Relaxed point defects in LiSGe (R-3m)

Each is one defect in a periodic cell, named by the atoms that it adds and removes. Nearby atoms may have rearranged, and its site needn't be the most stable one. Unless it was free, the lattice is the bulk crystal's, which may come from another functional.

One interstitial S atom (Ge16Li16S17, charge -1, atomic moments summing to 0.6 μB), loosely relaxed in r2SCAN:
49
Lattice="6.1583 -1.1852 -8.2962 -2.0528 5.9259 -8.2962 8.2111 7.111 0" pbc="T T T"
Li 10.285 10.685 -15.472
S 6.13 5.921 -15.068
S 8.219 9.512 -15.026
Ge 1.991 5.818 -12.781
Ge 5.927 5.865 -12.831
Ge 12.422 9.329 -12.787
Ge 8.284 9.381 -12.795
Ge 3.976 4.594 -12.071
Ge 7.884 4.664 -12.128
Ge 6.205 8.228 -12.07
Ge 10.316 8.175 -12.055
Ge 8.211 11.738 -12.028
S 8.235 4.727 -9.917
S 6.211 1.147 -9.834
S 4.129 4.699 -9.838
S 6.094 8.196 -9.832
S 10.176 8.222 -9.802
S 8.304 11.817 -9.792
Li 3.999 7.085 -9.465
Li 6.197 3.516 -9.383
Li 8.147 7.047 -9.355
Li 2.1 3.479 -9.35
Li 6.342 10.526 -9.322
Li 12.3 7.16 -9.18
Li 1.93 8.425 -7.413
Li 6.115 1.097 -7.26
Li 8.21 4.672 -7.279
Li -0.03 4.741 -7.223
Li 4.113 4.744 -7.229
Li 10.128 8.249 -7.172
Li 6.071 8.263 -7.2
S 3.944 7.175 -6.984
S 6.164 3.454 -6.852
S 2.022 3.541 -6.821
S 4.011 0.011 -6.713
S 8.074 7.026 -6.739
S 6.162 10.623 -6.718
Ge 3.536 7.188 -4.812
Ge 2.116 3.532 -4.584
Ge 6.253 3.486 -4.605
Ge 8.284 6.985 -4.489
S 4.86 5.499 -4.048
Ge 4.131 2.312 -3.857
Ge 0.146 2.27 -3.792
Ge 6.234 7.078 -3.107
S 4.087 2.449 -1.611
Li 4.304 4.878 -1.561
S 6.477 5.871 -1.206
Li 2.087 1.155 -1.113

One interstitial S atom (Ge16Li16S17, charge -3, atomic moments summing to 0.6 μB), loosely relaxed in r2SCAN:
49
Lattice="6.1583 -1.1852 -8.2962 -2.0528 5.9259 -8.2962 8.2111 7.111 0" pbc="T T T"
Li 10.318 10.719 -15.363
S 6.183 5.923 -15.067
S 8.279 9.513 -14.947
Ge 5.859 5.859 -12.813
Ge 12.534 9.317 -12.762
Ge 1.928 5.909 -12.693
Ge 8.371 9.247 -12.69
Ge 7.81 4.565 -12.197
Ge 3.906 4.569 -12.099
Ge 6.2 8.2 -12.139
Ge 8.203 11.644 -12.075
Ge 10.48 8.082 -12.027
S 8.14 4.766 -9.958
S 6.118 1.103 -9.863
S 4.07 4.69 -9.85
S 6.002 8.251 -9.869
S 8.21 11.808 -9.807
S 10.152 8.243 -9.749
Li 3.907 7.091 -9.488
Li 6.159 3.505 -9.413
Li 8.061 7.091 -9.431
Li 2.042 3.489 -9.326
Li 6.217 10.578 -9.298
Li 12.255 7.152 -9.061
Li 8.314 4.71 -7.4
Li 2.018 8.439 -7.417
Li 6.136 8.279 -7.263
Li 6.211 1.205 -7.17
Li 0.031 4.734 -7.206
Li 4.158 4.738 -7.218
Li 10.221 8.265 -7.151
S 4.039 7.147 -7.041
S 6.251 3.575 -6.92
S 2.079 3.535 -6.783
S 8.17 7.061 -6.775
S 4.124 0.069 -6.66
S 6.216 10.638 -6.723
Ge 3.418 7.217 -4.877
Ge 6.711 4.022 -4.715
Ge 2.173 3.384 -4.509
Ge 8.089 6.583 -4.536
S 4.709 5.515 -4.047
Ge 0.179 2.041 -3.852
Ge 4.417 2.414 -3.837
Ge 6.067 7.07 -3.083
S 3.949 2.439 -1.573
Li 4.16 4.844 -1.579
Li 1.993 1.135 -1.103
S 6.281 5.884 -1.145

Li in place of one Ge atom (Ge15Li17S16, charge +1), loosely relaxed in r2SCAN:
48
Lattice="6.1583 -1.1852 -8.2962 -2.0528 5.9259 -8.2962 8.2111 7.111 0" pbc="T T T"
Li 10.188 10.612 -15.535
S 6.184 5.918 -15.11
S 8.195 9.477 -15.002
Li 4.252 4.804 -14.435
Ge 6.038 5.838 -12.755
Ge 8.229 9.505 -12.762
Ge 12.225 9.408 -12.655
Ge 1.968 5.853 -12.637
Ge 8.16 4.754 -12.084
Ge 6.248 8.236 -12.045
Ge 10.185 8.21 -11.999
S 3.334 4.284 -11.538
S 6.085 1.205 -9.756
S 8.179 4.754 -9.824
S 10.236 8.211 -9.759
S 6.161 8.28 -9.782
S 8.15 11.872 -9.768
Li 1.923 3.456 -9.627
Li 12.297 7.04 -9.42
Li 6.13 10.644 -9.414
Li 10.193 3.548 -9.343
Li 8.172 7.082 -9.301
Li 6.331 3.484 -9.207
Li 4.069 7.467 -9.177
Li 0.227 4.708 -7.258
Li 6.264 1.363 -7.205
Li 8.282 4.849 -7.176
Li 10.408 8.281 -7.174
Li 6.263 8.383 -7.178
Li 2.051 8.299 -7.097
S 2.211 3.524 -6.757
Li 4.168 4.833 -6.807
S 6.222 3.684 -6.729
S 4.182 7.194 -6.737
S 8.307 7.212 -6.7
S 4.288 -0.059 -6.586
S 6.208 10.822 -6.599
Ge 2.169 3.538 -4.501
Ge 6.304 3.548 -4.467
Ge 4.098 7.046 -4.483
Ge 8.154 7.172 -4.466
Ge 4.216 2.349 -3.705
Ge 0.028 2.459 -3.7
Ge 6.142 5.915 -3.725
Ge 10.125 5.949 -3.71
S 4.03 2.365 -1.475
S 6.124 5.874 -1.48
Li 1.989 1.196 -1.009

Li in place of one Ge atom (Ge15Li17S16, charge +3), relaxed in r2SCAN:
48
Lattice="6.1583 -1.1852 -8.2962 -2.0528 5.9259 -8.2962 8.2111 7.111 0" pbc="T T T"
Li 10.092 10.55 -15.567
S 6.082 5.861 -14.977
S 8.109 9.429 -14.992
Li 4.107 4.714 -14.564
Ge 8.181 9.441 -12.773
Ge 12.313 9.424 -12.754
Ge 2.051 5.897 -12.741
Ge 6.195 5.907 -12.742
S 4.081 4.728 -12.023
Ge 8.23 4.694 -11.991
Ge 6.111 8.3 -11.979
Ge 10.199 8.327 -11.985
Ge 8.172 11.809 -11.984
S 6.102 1.222 -9.757
S 8.212 4.768 -9.777
S 6.182 8.267 -9.756
S 10.302 8.269 -9.765
S 8.211 11.871 -9.756
Li 12.323 7.052 -9.383
Li 6.159 10.647 -9.383
Li 10.235 3.543 -9.331
Li 8.239 7.12 -9.295
Li 1.839 3.402 -9.212
Li 6.366 3.482 -9.182
Li 4.083 7.441 -9.171
Li 6.158 1.357 -7.213
Li 0.151 4.632 -7.22
Li 1.991 8.28 -7.169
Li 6.184 8.301 -7.165
Li 10.328 8.255 -7.182
Li 8.238 4.845 -7.132
Li 4.135 4.82 -6.791
S 4.188 -0.063 -6.677
S 2.173 3.51 -6.729
S 6.178 3.659 -6.713
S 4.086 7.171 -6.724
S 8.249 7.196 -6.691
S 6.152 10.726 -6.688
Ge 2.109 3.499 -4.49
Ge 6.19 3.58 -4.474
Ge 4.13 7.137 -4.487
Ge 8.232 7.143 -4.469
Ge 0.019 2.406 -3.686
Ge 4.151 2.372 -3.694
Ge 6.15 5.95 -3.7
S 4.04 2.354 -1.474
S 6.156 5.885 -1.475
Li 1.983 1.192 -1.072

Li in place of one Ge atom (Ge15Li17S16, charge -1), loosely relaxed in r2SCAN:
48
Lattice="6.1583 -1.1852 -8.2962 -2.0528 5.9259 -8.2962 8.2111 7.111 0" pbc="T T T"
Li 4.046 4.759 -16.308
Li 10.062 10.657 -15.353
S 6.028 5.878 -15.068
Ge 5.853 5.838 -12.786
Ge 12.171 9.727 -12.784
Ge 8.16 9.561 -12.727
Ge 3.373 5.16 -12.091
Ge 6.123 8.267 -12.097
Ge 10.197 8.319 -12.071
Ge 8.123 4.655 -12.046
Ge 8.565 12.008 -12.004
S 6.105 1.188 -9.785
S 8.146 4.707 -9.801
S 3.904 4.798 -9.833
S 6.113 8.22 -9.825
S 10.164 8.336 -9.819
S 8.11 11.939 -9.712
Li 6.152 10.556 -9.52
Li 6 3.604 -9.406
Li 1.94 3.555 -9.273
Li 10.293 3.624 -9.33
Li 4.068 7.107 -9.272
Li 8.178 7.092 -9.349
Li 12.185 7.207 -9.21
Li 4.037 4.827 -7.252
Li 8.175 4.815 -7.163
Li 1.971 8.271 -7.182
Li 6.148 8.363 -7.183
Li 6.063 1.392 -7.088
Li 0.142 4.656 -7.133
Li 10.454 8.174 -7.063
S 4.283 -0.097 -6.8
S 6.134 10.773 -6.76
S 2.134 3.464 -6.69
S 10.135 3.521 -6.699
S 6.117 3.715 -6.715
S 4.082 7.178 -6.697
S 8.246 7.192 -6.718
Ge 6.104 3.556 -4.454
Ge 8.291 7.175 -4.47
Ge 2.136 3.42 -4.445
Ge 4.064 7.109 -4.449
Ge 4.238 2.017 -3.708
Ge -0.076 2.461 -3.741
Ge 6.185 5.951 -3.731
S 4.145 2.445 -1.467
S 6.218 5.999 -1.474
Li 2.113 1.304 -1.106

Li in place of one Ge atom (Ge15Li17S16, charge -3), loosely relaxed in r2SCAN:
48
Lattice="6.1583 -1.1852 -8.2962 -2.0528 5.9259 -8.2962 8.2111 7.111 0" pbc="T T T"
Li 10.133 10.587 -15.576
S 6.105 5.874 -15.077
S 8.14 9.435 -15.007
Li 4.123 4.721 -14.728
Ge 8.183 9.484 -12.726
Ge 12.32 9.859 -12.675
Ge 2.518 5.639 -12.596
Ge 5.762 5.718 -12.647
Ge 8.064 4.809 -12.06
Ge 6.125 8.195 -12.06
Ge 10.316 8.356 -12.076
Ge 8.312 11.917 -12.079
S 6.181 1.189 -9.816
S 8.212 4.746 -9.782
S 4.099 4.763 -9.79
S 2.048 8.307 -9.77
S 6.127 8.302 -9.786
S 10.24 8.297 -9.801
S 8.187 11.823 -9.8
Li 10.236 3.539 -9.369
Li 2.136 3.589 -9.425
Li 6.078 3.608 -9.429
Li 4.082 7.039 -9.395
Li 8.187 7.119 -9.35
Li 12.328 7.137 -9.303
Li 6.14 10.668 -9.345
Li 4.124 4.785 -7.381
Li 6.155 1.344 -7.314
Li 0.169 4.643 -7.311
Li 8.198 4.78 -7.209
Li 2.008 8.248 -7.192
Li 6.165 8.335 -7.185
Li 10.37 8.275 -7.161
S 4.197 -0.064 -6.798
S 6.174 10.717 -6.791
S 2.155 3.524 -6.692
S 6.167 3.628 -6.693
S 4.106 7.157 -6.706
S 8.248 7.151 -6.724
Ge 4.048 7.121 -4.451
Ge 6.157 3.54 -4.431
Ge 2.104 3.561 -4.421
Ge 8.239 7.1 -4.45
Ge 4.101 2.246 -3.756
Ge -0.088 2.433 -3.799
Ge 6.116 5.945 -3.772
S 6.135 5.942 -1.508
Li 2.058 1.161 -1.036

Li in place of one Ge atom (Ge15Li17S16, charge +2, atomic moments summing to 0.6 μB), loosely relaxed in r2SCAN:
48
Lattice="6.1583 -1.1852 -8.2962 -2.0528 5.9259 -8.2962 8.2111 7.111 0" pbc="T T T"
Li 10.118 10.568 -15.569
S 6.07 5.848 -14.971
S 8.131 9.422 -15.005
Li 4.11 4.717 -14.367
Ge 8.186 9.476 -12.779
Ge 1.926 5.86 -12.732
Ge 6.212 5.893 -12.694
Ge 12.214 9.373 -12.734
Ge 8.232 4.69 -12.012
Ge 10.158 8.242 -11.998
Ge 6.184 8.28 -11.996
S 3.628 4.48 -11.847
S 6.107 1.203 -9.755
S 8.276 4.812 -9.78
S 6.199 8.311 -9.756
S 10.301 8.349 -9.777
S 8.265 11.876 -9.78
Li 2.114 3.598 -9.683
Li 12.293 7.071 -9.385
Li 6.197 10.681 -9.389
Li 10.263 3.548 -9.327
Li 8.25 7.167 -9.289
Li 6.517 3.429 -9.165
Li 4.095 7.523 -9.158
Li 0.15 4.626 -7.254
Li 6.162 1.33 -7.182
Li 6.214 8.32 -7.167
Li 10.342 8.304 -7.2
Li 8.255 4.846 -7.131
Li 1.98 8.247 -7.102
Li 4.15 4.809 -6.797
S 4.197 -0.069 -6.67
S 2.171 3.532 -6.728
S 6.196 3.653 -6.71
S 4.116 7.169 -6.724
S 8.276 7.199 -6.69
S 6.144 10.748 -6.67
Ge 2.121 3.503 -4.491
Ge 6.23 3.539 -4.46
Ge 4.097 7.066 -4.479
Ge 8.145 7.155 -4.462
Ge 4.156 2.334 -3.7
Ge -0.01 2.431 -3.694
Ge 6.128 5.917 -3.715
Ge 10.125 5.919 -3.711
S 4.035 2.364 -1.47
S 6.178 5.901 -1.48
Li 1.993 1.182 -1.026

Li in place of one Ge atom (Ge15Li17S16, charge -2, atomic moments summing to 0.7 μB), loosely relaxed in r2SCAN:
48
Lattice="6.1583 -1.1852 -8.2962 -2.0528 5.9259 -8.2962 8.2111 7.111 0" pbc="T T T"
Li 4.048 4.757 -16.309
Li 10.078 10.65 -15.343
S 6.043 5.878 -15.071
Ge 5.894 5.849 -12.769
Ge 12.211 9.69 -12.768
Ge 8.157 9.578 -12.717
Ge 8.106 4.707 -12.064
Ge 3.43 5.121 -12.091
Ge 6.119 8.275 -12.1
Ge 10.195 8.327 -12.085
Ge 8.548 12.033 -12.01
S 6.112 1.177 -9.796
S 8.143 4.727 -9.801
S 3.943 4.778 -9.791
S 6.104 8.221 -9.821
S 10.16 8.351 -9.825
S 8.087 11.936 -9.695
Li 6.132 10.559 -9.505
Li 6.014 3.588 -9.398
Li 1.945 3.579 -9.273
Li 10.273 3.63 -9.333
Li 4.05 7.097 -9.283
Li 8.178 7.102 -9.347
Li 12.187 7.213 -9.232
Li 4.046 4.817 -7.254
Li 8.172 4.816 -7.168
Li 1.974 8.274 -7.189
Li 6.158 8.357 -7.181
Li 6.062 1.373 -7.083
Li 0.139 4.656 -7.135
Li 10.45 8.188 -7.074
S 4.266 -0.097 -6.844
S 6.141 10.759 -6.771
S 2.131 3.477 -6.687
S 10.136 3.528 -6.698
S 6.122 3.698 -6.707
S 4.085 7.176 -6.699
S 8.246 7.184 -6.723
Ge 8.307 7.122 -4.458
Ge 2.139 3.457 -4.421
Ge 6.082 3.55 -4.435
Ge 4.061 7.108 -4.44
Ge -0.08 2.43 -3.773
Ge 4.174 2.023 -3.716
Ge 6.178 5.959 -3.749
S 6.2 6.002 -1.481
S 4.137 2.462 -1.447
Li 2.114 1.302 -1.099

Li in place of one S atom (Ge16Li17S15, charge +1), loosely relaxed in r2SCAN:
48
Lattice="6.1583 -1.1852 -8.2962 -2.0528 5.9259 -8.2962 8.2111 7.111 0" pbc="T T T"
Li 10.379 10.672 -15.516
S 8.35 9.454 -15.151
S 6.154 5.933 -15.059
Ge 2.242 5.823 -12.861
Ge 8.283 9.461 -12.893
Ge 12.363 9.543 -12.871
Ge 6.106 5.851 -12.787
Ge 8.186 4.698 -12.162
Ge 6.233 8.29 -12.099
Ge 10.31 8.292 -12.145
Ge 4.126 4.696 -11.698
S 6.027 1.114 -9.915
S 7.998 4.611 -9.913
S 0.276 4.874 -9.873
S 10.261 8.084 -9.906
S 2.127 8.193 -9.888
S 6.461 8.618 -9.844
Li 5.958 3.461 -9.479
Li 10.033 3.49 -9.458
Li 8.196 6.916 -9.461
Li 6.286 11.079 -9.464
Li 12.28 6.909 -9.395
Li 2.513 5.814 -9.323
Li 8.739 9.712 -9.114
Li 4.231 9.094 -9.014
Li 6.226 1.221 -7.298
Li 8.336 4.727 -7.286
Li 10.49 8.275 -7.266
Li 6.278 8.112 -7.225
Li -0.015 4.777 -7.104
Li 2.018 8.273 -7.073
S 2.07 3.552 -6.891
S 4.105 7.062 -6.918
S 6.206 10.539 -6.864
S 4.274 -0.03 -6.813
S 6.267 3.57 -6.846
Li 4.178 4.677 -6.831
S 8.393 7.09 -6.828
Ge 2.092 3.492 -4.614
Ge 6.236 3.505 -4.589
Ge 4.125 7.091 -4.628
Ge 8.287 7.084 -4.577
Ge 4.149 2.301 -3.879
Ge -0.022 2.356 -3.868
Ge 6.169 5.88 -3.872
Ge 10.36 5.944 -3.857
S 6.056 5.703 -1.6
Li 1.968 1.315 -1.089

Li in place of one S atom (Ge16Li17S15, charge -1), relaxed in r2SCAN:
48
Lattice="6.1583 -1.1852 -8.2962 -2.0528 5.9259 -8.2962 8.2111 7.111 0" pbc="T T T"
Li 10.523 10.724 -15.423
S 6.312 5.732 -15.066
S 8.432 9.454 -15.134
Ge 2.137 5.818 -12.876
Ge 8.21 9.398 -12.865
Ge 6.051 5.72 -12.802
Ge 12.373 9.527 -12.796
Ge 6.122 8.157 -12.072
Ge 10.271 8.214 -12.145
Ge 8.066 4.517 -12.026
Ge 4.019 4.708 -11.712
S 8.224 11.86 -9.951
S 10.086 7.962 -9.917
Li 10.034 10.325 -9.853
S 7.794 4.549 -9.764
S 1.99 8.107 -9.803
S 6.117 8.275 -9.809
S 5.871 1.027 -9.724
Li 9.859 3.417 -9.418
Li 8.018 6.899 -9.351
Li 6.28 10.689 -9.376
Li 12.118 6.823 -9.325
Li 3.043 5.926 -9.166
Li 5.3 3.353 -9.108
Li 4.027 9.084 -9.046
S 3.022 3.852 -8.074
Li 2.39 1.625 -7.364
Li 6.36 1.115 -7.229
Li 0.721 4.52 -7.228
Li 8.437 4.819 -7.217
Li 6.375 8.315 -7.153
Li 2.058 8.25 -7.056
S 4.233 0.08 -6.828
Li 4.558 4.855 -6.784
S 4.235 7.191 -6.798
S 8.449 7.215 -6.788
S 6.435 10.681 -6.778
S 6.492 3.486 -6.723
Ge 1.97 3.416 -4.801
Ge 6.143 3.407 -4.502
Ge 4.017 7.012 -4.522
Ge 8.196 7.119 -4.539
Ge 10.235 5.91 -3.905
Ge 3.949 2.293 -3.831
Ge 6.107 5.817 -3.81
Ge 0.001 2.382 -3.663
S 6.005 5.601 -1.525
Li 1.859 1.145 -1.032

Ge in place of one Li atom (Ge17Li15S16, charge -1), loosely relaxed in r2SCAN:
48
Lattice="6.1583 -1.1852 -8.2962 -2.0528 5.9259 -8.2962 8.2111 7.111 0" pbc="T T T"
Li 10.299 10.723 -15.58
S 6.272 5.961 -15.222
Ge 6.108 5.874 -12.963
Ge 2.162 5.869 -12.888
Ge 8.215 9.493 -12.868
Ge 12.296 9.573 -12.918
Ge 8.161 4.738 -12.138
Ge 6.178 8.247 -12.115
Ge 10.257 8.356 -12.092
Ge 4.135 4.75 -11.87
S 6.061 1.187 -9.86
S 8.148 4.737 -9.881
S 6.149 8.253 -9.861
S 8.202 11.854 -9.898
S 10.23 8.362 -9.839
Li 10.216 3.533 -9.451
Li 6.065 3.572 -9.372
Li 8.208 7.107 -9.435
Li 12.249 7.099 -9.396
Li 6.147 10.642 -9.448
Li 2.059 3.605 -9.312
Li 4.087 7.076 -9.339
S 4.077 4.76 -8.989
Li 6.205 1.095 -7.311
Li -0.086 4.817 -7.334
Li 8.288 4.773 -7.307
Li 10.239 8.252 -7.274
Li 2.069 8.399 -7.314
Li 6.238 8.355 -7.3
S 4.098 0.05 -6.853
S 6.149 10.684 -6.886
S 10.317 3.611 -6.821
S 8.197 7.096 -6.81
S 6.402 3.433 -6.727
S 1.802 3.459 -6.703
Ge 4.093 4.74 -6.738
S 4.136 7.361 -6.698
Ge 8.214 7.104 -4.563
Ge 1.985 3.498 -4.461
Ge 6.209 3.507 -4.488
Ge 4.103 7.155 -4.46
Ge 4.079 2.339 -3.843
Ge -0.113 2.367 -3.812
Ge 6.141 5.917 -3.816
Ge 10.283 5.96 -3.849
S 4.087 2.338 -1.589
S 6.123 5.901 -1.572
Li 2.001 1.197 -1.159

Ge in place of one S atom (Ge17Li16S15, charge +2), loosely relaxed in r2SCAN:
48
Lattice="6.1583 -1.1852 -8.2962 -2.0528 5.9259 -8.2962 8.2111 7.111 0" pbc="T T T"
Li 10.298 10.551 -15.627
S 6.069 6.063 -15.057
Ge 12.394 9.47 -13.133
Ge 8.229 9.439 -12.938
Ge 2.119 5.782 -12.757
Ge 6.14 5.831 -12.786
Ge 10.327 8.327 -12.297
Ge 8.211 4.68 -12.128
Ge 6.206 8.238 -12.093
Ge 8.215 11.796 -12.094
Ge 4.112 4.538 -11.967
S 5.853 1.615 -9.957
S 10.5 8.717 -10.024
S 8.202 4.777 -9.887
S 8.232 11.856 -9.861
S 6.351 8.442 -9.841
Ge 4.054 3.309 -9.666
Li 6.081 10.862 -9.572
Li 10.308 3.717 -9.485
Li 8.288 7.039 -9.399
Li 12.279 7.158 -9.329
Li 4.076 7.837 -9.232
Li 7.718 2.722 -8.785
Li 8.487 9.758 -8.626
Li 4.106 4.677 -7.188
Li 0.041 4.939 -7.213
Li 8.196 4.931 -7.164
Li 6.142 8.195 -7.203
Li 2.011 8.286 -7.18
S 6.293 10.596 -7.063
Li 6.022 1.207 -6.973
Li 10.454 8.299 -6.989
S 10.184 3.569 -6.885
S 4.058 7.071 -6.873
S 2.009 3.563 -6.843
S 6.2 3.573 -6.783
S 8.305 7.279 -6.829
S 4.154 -0.143 -6.727
Ge 2.096 3.49 -4.602
Ge 4.115 7.065 -4.611
Ge 8.259 7.087 -4.562
Ge 6.225 3.498 -4.53
Ge -0.022 2.39 -3.909
Ge 6.156 5.911 -3.879
Ge 4.107 2.306 -3.819
S 3.86 2.512 -1.561
S 6.128 6.073 -1.64
Li 1.979 1.08 -1.039

Ge in place of one S atom (Ge17Li16S15, charge -2), loosely relaxed in r2SCAN:
48
Lattice="6.1583 -1.1852 -8.2962 -2.0528 5.9259 -8.2962 8.2111 7.111 0" pbc="T T T"
Li 10.392 10.614 -15.425
S 6.268 5.908 -15.123
Ge 6.204 6.099 -12.883
Ge 8.277 9.617 -12.868
Ge 8.202 4.86 -12.125
Ge 6.213 8.446 -12.12
Ge 10.334 8.459 -12.074
Ge 4.112 5.177 -11.989
Ge 4.127 2.786 -11.803
S 8.262 4.578 -9.887
S 10.067 7.97 -9.855
S 2.131 8.181 -9.901
S 6.088 8.183 -9.899
S 8.08 11.727 -9.926
S 6.356 0.866 -9.803
Ge 3.972 4.091 -9.784
Li 4.122 6.834 -9.59
Li 6.391 3.225 -9.381
Li 8.027 6.913 -9.392
Li 12.31 7.065 -9.405
Li 0.19 6.893 -9.35
Li 9.82 10.299 -9.345
Li 6.072 10.557 -9.169
Li 6.213 1.095 -7.301
Li 8.228 4.716 -7.261
Li 2.155 8.294 -7.29
Li 10.255 8.254 -7.319
Li 4.111 4.625 -7.219
Li 6.163 8.32 -7.223
Li -0.134 4.661 -7.031
S 4.096 0.002 -6.868
S 2.041 3.504 -6.763
S 6.19 3.49 -6.802
S 10.28 3.548 -6.82
S 4.145 7.013 -6.849
S 8.215 7.074 -6.818
S 6.138 10.56 -6.79
Ge 4.128 0.157 -4.628
Ge 6.192 3.637 -4.566
Ge 4.134 7.232 -4.607
Ge 8.197 7.25 -4.578
Ge 1.982 3.651 -4.527
Ge 4.063 2.503 -3.846
Ge 6.146 6.015 -3.833
Ge 10.26 6.067 -3.844
Ge -0.088 2.514 -3.713
S 6.152 5.878 -1.605
Li 4.181 4.648 -1.11

Ge in place of one S atom (Ge17Li16S15, charge -4), loosely relaxed in r2SCAN:
48
Lattice="6.1583 -1.1852 -8.2962 -2.0528 5.9259 -8.2962 8.2111 7.111 0" pbc="T T T"
Li 10.385 10.695 -15.53
S 6.244 6.096 -15.161
S 8.333 9.544 -15.023
Ge 4.715 3.24 -13.052
Ge 8.162 9.475 -12.729
Ge 5.893 5.347 -12.345
Ge 6.234 7.962 -12.17
Ge 8.222 4.624 -12.092
Ge 10.428 8.675 -11.919
Ge 2.95 3.988 -11.572
Ge 4.671 4.961 -10.176
S 6.068 1.105 -9.937
S 6.16 8.344 -9.876
S 8.182 11.944 -9.917
S 8.431 4.636 -9.802
S 10.09 8.099 -9.682
Li 8.051 6.96 -9.398
Li 12.22 7.061 -9.382
Li 6.231 10.697 -9.412
Li 1.749 3.317 -9.301
Li 6.507 3.342 -9.335
Li 10.408 3.499 -9.31
Li 4.07 7.328 -9.273
Li 4.213 4.872 -7.358
Li 0.127 4.991 -7.304
Li 8.301 4.739 -7.245
Li 10.311 8.332 -7.234
Li 6.239 8.402 -7.243
Li 6.237 1.19 -7.127
Li 2.1 8.349 -7.117
S 6.336 10.798 -6.922
S 4.162 0.016 -6.768
S 2.149 3.642 -6.838
S 6.192 3.602 -6.809
S 8.244 7.123 -6.794
S 4.199 7.203 -6.751
Ge 3.883 -0.147 -4.505
Ge 2.117 3.428 -4.545
Ge 6.275 3.424 -4.538
Ge 7.871 7.161 -4.547
Ge 3.946 7.256 -4.446
Ge 4.166 2.252 -3.859
Ge -0.127 2.477 -3.903
Ge 9.913 5.987 -3.873
Ge 5.889 5.833 -3.835
S 4.05 2.391 -1.598
S 6.215 5.894 -1.576
Li 2.01 1.255 -0.964

Ge in place of one S atom (Ge17Li16S15, charge -1, atomic moments summing to 0.5 μB), loosely relaxed in r2SCAN:
48
Lattice="6.1583 -1.1852 -8.2962 -2.0528 5.9259 -8.2962 8.2111 7.111 0" pbc="T T T"
Li 10.403 10.702 -15.541
S 6.29 5.952 -15.124
S 8.361 9.489 -15.073
Ge 2.13 5.917 -12.869
Ge 6.119 5.892 -12.867
Ge 12.355 9.554 -12.857
Ge 8.254 9.498 -12.826
Ge 8.178 4.763 -12.088
Ge 6.178 8.271 -12.083
Ge 10.291 8.32 -12.073
Ge 4.051 4.738 -11.93
S 7.922 11.846 -9.87
S 6.083 1.157 -9.835
S 8.156 4.604 -9.84
S 10.141 8.036 -9.848
S 2.038 8.19 -9.837
S 6.134 8.203 -9.834
Ge 3.659 4.425 -9.656
Li 9.679 10.318 -9.457
Li 10.202 3.443 -9.388
Li 8.095 6.926 -9.372
Li 12.278 7.038 -9.364
Li 5.986 10.554 -9.372
Li 6.096 3.529 -9.3
Li 4.109 7.012 -9.333
Li 0.132 4.783 -7.271
Li 10.388 8.328 -7.273
Li 6.272 1.194 -7.234
Li 4.259 4.73 -7.177
Li 8.363 4.757 -7.231
Li 2.183 8.297 -7.231
Li 6.259 8.3 -7.241
S 4.201 0.03 -6.83
S 2.16 3.559 -6.757
S 4.224 7.098 -6.771
S 8.314 7.131 -6.8
S 6.278 10.658 -6.821
S 6.329 3.559 -6.742
Ge 8.242 7.135 -4.554
Ge 2.077 3.561 -4.529
Ge 6.216 3.558 -4.506
Ge 4.126 7.123 -4.538
Ge -0.014 2.414 -3.779
Ge 4.108 2.372 -3.784
Ge 6.157 5.947 -3.78
Ge 10.267 5.971 -3.803
S 6.057 5.858 -1.541
Li 1.991 1.162 -1.076

Ge in place of one S atom (Ge17Li16S15, charge -3, atomic moments summing to 0.5 μB), loosely relaxed in r2SCAN:
48
Lattice="6.1583 -1.1852 -8.2962 -2.0528 5.9259 -8.2962 8.2111 7.111 0" pbc="T T T"
Li 10.372 10.697 -15.536
S 6.228 6.081 -15.091
S 8.326 9.535 -15.046
Ge 4.742 3.255 -13.096
Ge 8.182 9.479 -12.763
Ge 5.965 5.459 -12.59
Ge 6.211 8.03 -12.163
Ge 8.22 4.638 -12.1
Ge 10.413 8.643 -11.921
Ge 2.954 3.969 -11.581
Ge 4.711 4.97 -10.258
S 6.031 1.156 -9.914
S 6.134 8.295 -9.874
S 8.163 11.932 -9.892
S 8.402 4.647 -9.816
S 10.084 8.08 -9.698
Li 8.043 6.954 -9.368
Li 12.217 7.05 -9.368
Li 6.207 10.671 -9.401
Li 1.716 3.302 -9.302
Li 10.392 3.489 -9.336
Li 6.544 3.342 -9.238
Li 4.045 7.375 -9.221
Li 4.204 4.821 -7.337
Li 0.108 4.948 -7.316
Li 8.314 4.767 -7.225
Li 10.334 8.342 -7.236
Li 6.239 8.377 -7.213
Li 6.212 1.207 -7.113
Li 2.106 8.343 -7.094
S 6.296 10.766 -6.918
S 4.17 0.014 -6.755
S 2.138 3.643 -6.842
S 6.208 3.607 -6.799
S 8.27 7.148 -6.788
S 4.192 7.157 -6.771
Ge 2.137 3.445 -4.555
Ge 3.9 -0.151 -4.5
Ge 6.252 3.437 -4.529
Ge 3.989 7.23 -4.472
Ge 7.929 7.173 -4.545
Ge -0.097 2.504 -3.89
Ge 4.146 2.251 -3.835
Ge 5.951 5.86 -3.829
Ge 9.939 5.983 -3.847
S 4.017 2.358 -1.574
S 6.212 5.888 -1.572
Li 1.955 1.24 -0.963
